Relaxed point defects in Zr6Ta2C7 (Fm-3m)

Each is one defect in a periodic cell, named by the atoms that it adds and removes. Nearby atoms may have rearranged, and its site needn't be the most stable one. Unless it was free, the lattice is the bulk crystal's, which may come from another functional.

One interstitial H atom (C28HTa8Zr24), relaxed in r2SCAN with the lattice free:
61
Lattice="0 9.2577 0 -9.2577 0 0 0 0 9.2577" pbc="T T T"
Zr -4.642 0.015 2.25
Zr -0.013 4.643 2.25
C -6.958 0.015 2.292
C -2.326 0.015 2.292
Ta -6.954 2.331 2.296
C -4.642 2.328 2.293
Ta -2.33 2.331 2.296
C -0.013 2.327 2.292
C -6.957 4.643 2.293
Zr -4.642 4.643 2.34
C -2.327 4.643 2.293
Ta -6.954 6.956 2.296
C -4.642 6.959 2.293
Ta -2.33 6.956 2.296
C -0.013 6.96 2.292
Zr -0.013 0.015 2.354
Zr -7.001 0.015 4.608
Zr -2.284 0.015 4.608
C -0.013 0.015 4.608
C -6.957 2.328 4.608
C -2.327 2.328 4.608
Zr -0.013 2.285 4.608
Zr -4.642 2.375 4.608
Zr -6.911 4.643 4.608
C -4.642 4.643 4.608
Zr -2.374 4.643 4.608
Zr -4.642 6.912 4.608
C -6.957 6.959 4.608
C -2.327 6.959 4.608
Zr -0.013 7.002 4.608
C -6.958 0.015 6.925
C -2.326 0.015 6.925
Zr -0.013 0.015 6.862
Ta -6.954 2.331 6.92
C -4.642 2.328 6.923
Ta -2.33 2.331 6.92
C -0.013 2.327 6.925
C -6.957 4.643 6.923
Zr -4.642 4.643 6.877
C -2.327 4.643 6.923
Ta -6.954 6.956 6.92
C -4.642 6.959 6.923
Ta -2.33 6.956 6.92
C -0.013 6.96 6.925
Zr -4.642 0.015 6.967
Zr -0.013 4.643 6.967
Zr -6.896 0.015 9.237
C -4.642 0.015 9.237
Zr -2.388 0.015 9.237
H -0.013 0.015 9.237
C -6.958 2.327 9.237
Zr -4.642 2.285 9.237
C -2.326 2.327 9.237
Zr -0.013 2.389 9.237
Zr -7.001 4.643 9.237
Zr -2.284 4.643 9.237
C -0.013 4.643 9.237
Zr -0.013 6.898 9.237
C -6.958 6.96 9.237
Zr -4.642 7.002 9.237
C -2.326 6.96 9.237
